Relaxed point defects in RbAgTe (Pmma)

Each is one defect in a periodic cell, named by the atoms that it adds and removes. Nearby atoms may have rearranged, and its site needn't be the most stable one. Unless it was free, the lattice is the bulk crystal's, which may come from another functional.

Rb in place of one Te atom (Ag16Rb17Te15, charge +3), relaxed in r2SCAN:
48
Lattice="0 10.0977 -7.768 0 10.0977 7.768 11.5368 0 -7.768" pbc="T T T"
Te 10.124 4.981 -10.078
Te 9.971 10.109 -10.061
Rb 7.108 12.609 -10.054
Te 10.109 15.204 -10.13
Te 4.233 10.093 -9.966
Rb 7.076 7.613 -9.944
Ag 11.437 3.853 -8.085
Ag 11.373 16.36 -8.112
Ag 11.484 10.082 -7.921
Ag 2.682 10.898 -7.938
Ag 8.692 15.2 -7.883
Ag 8.72 5.019 -7.827
Ag 8.573 10.134 -7.804
Ag 5.611 10.178 -7.705
Te 1.415 7.398 -6.294
Te 1.469 12.731 -6.332
Te 7.218 5.058 -5.655
Te 7.199 15.156 -5.703
Te 7.185 10.144 -5.561
Rb 9.874 12.625 -5.415
Rb 9.87 7.668 -5.298
Rb 9.699 2.568 -5.071
Rb 4.739 7.545 -5.069
Rb 4.734 12.726 -4.959
Rb 9.678 17.572 -4.965
Rb 1.45 10.081 -4.096
Te 4.294 4.996 -2.37
Rb 7.317 7.597 -2.261
Te 4.453 10.093 -2.284
Te 4.299 15.199 -2.305
Te 10.22 10.092 -2.156
Rb 7.357 12.573 -2.184
Rb 1.463 7.077 -1.429
Rb 1.416 13.105 -1.445
Ag 3.042 3.821 -0.355
Ag 2.976 16.297 -0.3
Ag 5.714 4.998 -0.123
Ag 2.931 10.109 -0.148
Ag 5.71 15.177 -0.057
Ag 0.225 19.345 -0.136
Ag 5.845 10.085 -0.023
Ag 8.817 10.03 0.087
Te 1.434 10.095 2.007
Te 7.232 10.076 2.22
Rb 4.549 7.596 2.369
Rb 4.54 12.558 2.445
Rb 1.535 7.72 4.774
Rb 1.366 12.459 4.758

Rb in place of one Te atom (Ag16Rb17Te15, charge -1), relaxed in r2SCAN:
48
Lattice="0 10.0977 -7.768 0 10.0977 7.768 11.5368 0 -7.768" pbc="T T T"
Te 4.423 10.093 -10.429
Te 10.138 10.089 -10.344
Rb 7.134 7.59 -10.231
Rb 7.123 12.591 -10.228
Te 10.104 5.008 -9.859
Te 10.093 15.16 -9.864
Ag 8.638 10.098 -8.139
Ag 11.493 10.103 -8.055
Ag 5.577 10.071 -7.989
Ag 5.78 5.038 -7.66
Ag 8.644 5.059 -7.657
Ag 8.639 15.099 -7.659
Ag 5.782 15.187 -7.665
Ag 11.527 4.758 -7.617
Ag 0.043 10.131 -7.62
Ag 2.844 10.067 -7.644
Ag 11.514 15.397 -7.619
Te 7.289 10.099 -5.912
Rb 4.567 12.56 -5.454
Rb 9.866 2.479 -5.405
Te 7.212 5.047 -5.419
Rb 4.566 7.619 -5.415
Rb 10.122 7.617 -5.396
Rb 10.132 12.582 -5.374
Te 7.207 15.141 -5.419
Rb 9.85 17.721 -5.449
Rb 1.464 10.068 -4.636
Te 4.313 10.102 -2.559
Te 9.98 10.099 -2.643
Rb 7.299 7.594 -2.438
Rb 7.289 12.607 -2.438
Rb 1.448 2.251 -2.242
Rb 1.424 17.942 -2.247
Te 4.326 5.028 -2.101
Te 4.317 15.18 -2.092
Rb 1.434 7.272 -1.994
Rb 1.452 12.918 -2.007
Ag 2.93 10.096 -0.288
Ag 5.791 10.09 -0.339
Ag 8.851 10.119 -0.185
Ag 2.908 4.798 0.145
Ag 2.892 15.438 0.147
Te 1.444 10.1 1.888
Te 7.129 10.101 1.892
Te 1.457 4.723 2.373
Rb 4.28 7.604 2.388
Rb 4.29 12.592 2.378
Te 1.433 15.483 2.375

Rb in place of one Te atom (Ag16Rb17Te15, charge +2, atomic moments summing to 0.5 μB), relaxed in r2SCAN:
48
Lattice="0 10.0977 -7.768 0 10.0977 7.768 11.5368 0 -7.768" pbc="T T T"
Te 4.406 10.095 -10.191
Te 10.169 10.092 -10.205
Rb 7.181 7.506 -10.112
Rb 7.179 12.682 -10.12
Te 10.103 4.987 -9.892
Te 10.096 15.197 -9.885
Ag 2.792 10.085 -8.088
Ag 8.689 10.101 -7.976
Ag 5.729 10.096 -7.887
Ag 11.518 4.608 -7.67
Ag 8.649 5.024 -7.685
Ag 5.774 5.077 -7.684
Ag 5.776 15.116 -7.678
Ag 8.648 15.161 -7.673
Ag 11.515 15.586 -7.669
Te 7.286 10.098 -5.738
Te 7.212 5.049 -5.451
Rb 10.097 7.505 -5.415
Rb 10.099 12.686 -5.404
Te 7.208 15.146 -5.44
Rb 9.78 2.562 -5.204
Rb 4.652 7.532 -5.203
Rb 4.636 12.651 -5.216
Rb 9.764 17.635 -5.217
Rb 1.443 10.074 -4.754
Rb 1.441 17.646 -2.652
Rb 1.451 2.545 -2.648
Te 4.247 10.096 -2.444
Te 10.02 10.094 -2.412
Rb 7.248 7.509 -2.348
Rb 7.241 12.678 -2.345
Te 4.326 4.994 -2.119
Te 4.317 15.198 -2.121
Rb 1.446 7.26 -1.907
Rb 1.439 12.928 -1.914
Ag 0.006 10.09 -0.159
Ag 2.881 10.101 -0.16
Ag 5.733 10.091 -0.217
Ag 8.697 10.101 -0.111
Ag 2.907 4.618 0.1
Ag 2.905 15.592 0.1
Te 7.128 10.099 2.027
Te 1.443 10.099 2.065
Te 1.444 4.389 2.306
Te 1.44 15.83 2.304
Rb 4.322 7.506 2.36
Rb 4.323 12.694 2.351
Ag 0.114 10.1 7.445

Ag in place of one Te atom (Ag17Rb16Te15, charge -3), relaxed in r2SCAN:
48
Lattice="0 10.0977 -7.768 0 10.0977 7.768 11.5368 0 -7.768" pbc="T T T"
Te 4.521 10.095 -10.283
Rb 7.26 7.632 -10.227
Rb 7.258 12.547 -10.228
Te 10.093 5.038 -10.003
Te 10.143 10.092 -9.975
Te 10.094 15.148 -10.012
Ag 8.668 4.996 -7.751
Ag 5.752 5.097 -7.751
Ag 2.805 10.057 -7.766
Ag 5.592 10.059 -7.83
Ag 8.594 10.097 -7.774
Ag 0.073 10.165 -7.755
Ag 5.757 15.129 -7.771
Ag 11.529 15.143 -7.772
Ag 8.663 15.162 -7.766
Ag 11.461 10.111 -7.667
Te 7.081 10.088 -5.604
Te 7.208 5.051 -5.533
Te 7.206 15.148 -5.544
Rb 4.183 7.697 -5.36
Rb 4.207 12.482 -5.409
Rb 10.22 17.811 -5.41
Rb 10.236 2.408 -5.346
Rb 10.039 7.609 -5.319
Ag 1.446 10.098 -5.337
Rb 10.041 12.575 -5.287
Rb 7.158 7.635 -2.457
Te 9.879 10.078 -2.508
Rb 1.444 2.31 -2.358
Rb 1.432 7.658 -2.365
Rb 1.461 12.535 -2.368
Rb 7.165 12.558 -2.447
Te 4.33 5.031 -2.252
Rb 1.427 17.884 -2.345
Te 4.286 10.09 -2.189
Te 4.328 15.154 -2.232
Ag 0.005 4.993 -0.001
Ag 2.891 5.035 -0.015
Ag 5.833 10.092 0.009
Ag 8.831 10.13 -0.043
Ag 2.878 15.19 0.002
Ag 2.952 10.084 0.105
Te 1.462 5.061 2.226
Te 7.337 10.105 2.184
Te 1.425 15.13 2.234
Te 1.44 10.097 2.266
Rb 4.374 7.612 2.477
Rb 4.381 12.584 2.454

Ag in place of one Te atom (Ag17Rb16Te15, charge -2, atomic moments summing to 0.4 μB), loosely relaxed in r2SCAN:
48
Lattice="0 10.0977 -7.768 0 10.0977 7.768 11.5368 0 -7.768" pbc="T T T"
Te 4.529 10.098 -10.264
Rb 7.259 7.601 -10.233
Rb 7.253 12.585 -10.227
Te 10.093 5.021 -9.996
Te 10.128 10.097 -9.962
Te 10.104 15.159 -10.006
Ag 8.658 5.016 -7.752
Ag 5.759 5.077 -7.766
Ag 2.832 10.042 -7.812
Ag 0.076 10.13 -7.785
Ag 5.647 10.071 -7.835
Ag 8.594 10.093 -7.765
Ag 8.657 15.16 -7.772
Ag 11.535 15.164 -7.769
Ag 11.486 10.101 -7.684
Te 7.096 10.096 -5.577
Te 7.193 5.075 -5.536
Te 7.207 15.132 -5.544
Rb 4.196 7.694 -5.372
Ag 1.348 10.11 -5.425
Rb 4.202 12.488 -5.42
Rb 10.141 17.773 -5.375
Rb 10.15 2.446 -5.334
Rb 10.055 7.609 -5.301
Rb 10.065 12.578 -5.282
Rb 1.511 2.357 -2.361
Rb 1.416 7.624 -2.375
Rb 7.19 7.638 -2.444
Te 10.018 10.085 -2.358
Rb 1.439 12.561 -2.378
Rb 7.19 12.558 -2.443
Rb 1.496 17.819 -2.381
Te 4.331 5.06 -2.242
Te 4.293 10.094 -2.21
Te 4.325 15.126 -2.235
Ag 0 4.998 0.001
Ag 2.888 5.05 -0.009
Ag 5.762 5.04 -0.003
Ag 5.821 10.089 -0.015
Ag 8.786 10.127 0.016
Ag 2.88 15.184 -0.001
Ag 2.929 10.081 0.072
Te 1.45 5.032 2.227
Te 7.259 10.103 2.201
Te 1.431 15.156 2.234
Te 1.447 10.093 2.264
Rb 4.363 12.602 2.442
Rb 4.362 7.591 2.46
